Relaxed structures: P-3m1 La2O3(01-11) on Fm-3m LaN(100)

3 cells of La2O3(01-11) on 6 of LaN(100), with [11-2-3] along [011]; the film is strained by +4.2% and −1.7% in the plane and −0.8% along its normal. The learned potential PET-MAD placed the film on the substrate, for up to three pairs of terminations. DFT then relaxed up to 6 Å on each side of the interface, with the rest of the substrate held and the rest of the film rigid, and the same atoms of each slab alone.

The strained slab of P-3m1 La2O3(01-11) alone (42 La and 63 O atoms), relaxed in r2SCAN+rVV10:
105
Lattice="-7.4812 0 0 -3.7406 -11.2218 0 0 0 33.6" pbc="T T F"
O -5.048 -8.074 7.142
O -3.8 -4.333 7.141
O -2.553 -0.593 7.141
La -6.693 -9.579 7.727
La -5.445 -5.837 7.727
La -4.199 -2.096 7.726
O -9.514 -11.184 8.165
O -8.272 -7.446 8.165
O -7.025 -3.704 8.165
La -3.046 -8.737 8.293
La -1.8 -4.996 8.293
La -0.553 -1.256 8.293
O -4.748 -10.246 8.93
O -3.502 -6.504 8.93
O -2.256 -2.764 8.929
O -7.309 -9.664 9.981
O -6.064 -5.924 9.98
O -4.817 -2.183 9.979
La -9.041 -11.17 10.611
La -7.795 -7.429 10.612
La -6.548 -3.689 10.612
O -10.278 -8.821 10.831
O -9.031 -5.08 10.831
O -7.785 -1.341 10.831
La -5.294 -10.276 11.204
La -4.048 -6.535 11.203
La -2.801 -2.794 11.204
O -5.727 -8.057 11.849
O -4.481 -4.317 11.849
O -3.234 -0.576 11.849
O -9.586 -11.129 12.94
O -8.339 -7.389 12.94
O -7.092 -3.648 12.94
La -10.05 -8.911 13.585
La -8.803 -5.171 13.585
La -7.556 -1.43 13.585
O -5.058 -10.328 13.859
O -3.811 -6.588 13.859
O -2.564 -2.847 13.859
La -6.298 -8.003 14.127
La -5.051 -4.263 14.127
La -3.804 -0.522 14.127
O -8.011 -9.528 14.778
O -6.764 -5.787 14.778
O -5.517 -2.046 14.778
O -3.115 -8.814 15.883
O -1.868 -5.073 15.883
O -0.621 -1.332 15.883
La -4.826 -10.336 16.529
La -3.579 -6.595 16.529
La -2.332 -2.855 16.529
O -6.068 -8.013 16.802
O -4.821 -4.272 16.802
O -3.575 -0.531 16.802
La -8.555 -9.428 17.07
La -7.308 -5.687 17.07
La -6.061 -1.947 17.07
O -10.268 -10.952 17.721
O -9.021 -7.212 17.721
O -7.774 -3.471 17.721
O -5.372 -10.238 18.826
O -4.125 -6.498 18.826
O -2.878 -2.757 18.826
La -5.836 -8.02 19.472
La -4.589 -4.28 19.472
La -3.342 -0.539 19.472
O -8.325 -9.437 19.745
O -7.079 -5.697 19.745
O -5.832 -1.956 19.745
La -10.812 -10.853 20.014
La -9.565 -7.112 20.014
La -8.318 -3.372 20.014
O -3.797 -8.637 20.664
O -2.55 -4.896 20.664
O -1.303 -1.155 20.664
O -6.375 -7.976 21.753
O -5.129 -4.235 21.753
O -3.882 -0.494 21.753
La -8.059 -9.489 22.377
La -6.812 -5.748 22.377
La -5.565 -2.008 22.377
O -10.569 -10.959 22.75
O -9.322 -7.219 22.75
O -8.075 -3.478 22.75
La -4.326 -8.606 22.977
La -3.079 -4.865 22.977
La -1.833 -1.125 22.977
O -6.056 -10.108 23.604
O -4.81 -6.367 23.604
O -3.563 -2.627 23.604
O -8.595 -9.542 24.64
O -7.348 -5.802 24.64
O -6.101 -2.061 24.64
La -10.302 -11.047 25.265
La -9.056 -7.306 25.265
La -7.809 -3.566 25.265
O -3.82 -8.577 25.399
O -2.573 -4.836 25.399
O -1.326 -1.095 25.399
La -6.661 -10.203 25.858
La -5.414 -6.463 25.858
La -4.167 -2.722 25.858
O -7.068 -7.968 26.421
O -5.821 -4.227 26.421
O -4.574 -0.487 26.421
